Crystal record: LiNa2AgO2 (I4/mmm)

This crystal was built from CsNa2CuO2 (I4/mmm; itself a constructed crystal) by replacing Cu by Ag, then replacing Cs by Li.

Method
VASP relaxed the cell in PBEsol, with PBE PAW potentials (Li_sv, O, Na_pv, Ag), a 520 eV cutoff, Gaussian smearing of 0.1 eV. That geometry also served for the hybrid HSE06 (VASP). A copy was also relaxed with the machine-learned potential MACE-MPA-0.

Computing times, on virtual CPUs of a shared Intel Xeon server
Method | k-points | One run
PBEsol (VASP) | 12×12×12 | 2.2 min on 1 CPU
r2SCAN (VASP) | 12×12×12 | 2.6 min on 4 CPUs
MS0 (VASP) | 12×12×12 | 3.1 min on 2 CPUs
HSE06 (VASP) | 12×12×12 | 2.7 h on 16 CPUs
RPA@r2SCAN (VASP) | n/a | 35 min on 16 CPUs
MACE-MPA-0 | n/a | under 1 s on 1 CPU
One run is the wall time to compute the 6-atom cell from scratch, at fixed geometry with those k-points, plus any analysis of its bands, orbitals and charges, which differs between methods. HSE06 (VASP) takes its exact exchange from every second k-point along each axis. The RPA's time for a cell covers about twenty starts of its program, on the primitive cell and several k-meshes, which count as one run.

The cell's proportions changed by 35% as it relaxed.

Structure
The crystal is tetragonal (I4/mmm). Its primitive cell in POSCAR format:
LiNa2AgO2
1.0
-2.4146 2.4146 3.7775
2.4146 -2.4146 3.7775
2.4146 2.4146 -3.7775
O Na Ag Li
2 2 1 1
Direct
0.2351 0.2351 0
0.7649 0.7649 0
0.75 0.25 0.5
0.25 0.75 0.5
0.5 0.5 0
0 0 0

Na has 4 O at 2.42 Å.

Stability
At 0 K, PBEsol finds no imaginary vibration at the zone centre. The RPA's numerical error is about 5 meV per atom in a crystal with a clear gap and 15 in one without, or at times three times that, so it doesn't resolve smaller differences. In RPA@r2SCAN (VASP), at the PBEsol geometry and so with some strain energy, this crystal's formation energy from the elements is −1.219 eV/atom.

Properties
Band gap (eV): PBEsol gives 1.90, HSE06 gives 3.25
Formation energy (eV/atom): PBEsol gives −1.116, MACE-MPA-0 gives −1.158
Volume per atom (Å³): PBEsol gives 14.68, MACE-MPA-0 gives 15.60
Bulk modulus (GPa): PBEsol gives 50, MACE-MPA-0 gives 40
Harmonic-mean electron mass (m_e): PBEsol gives 1.064
Shear modulus (GPa): PBEsol gives 30, MACE-MPA-0 gives 27

In PBEsol the gap is indirect; the valence edge is mainly O p; the conduction edge is mainly Ag d and O p. r2SCAN in the program VASP disagrees on the harmonic-mean electron mass, giving 1.349 m_e.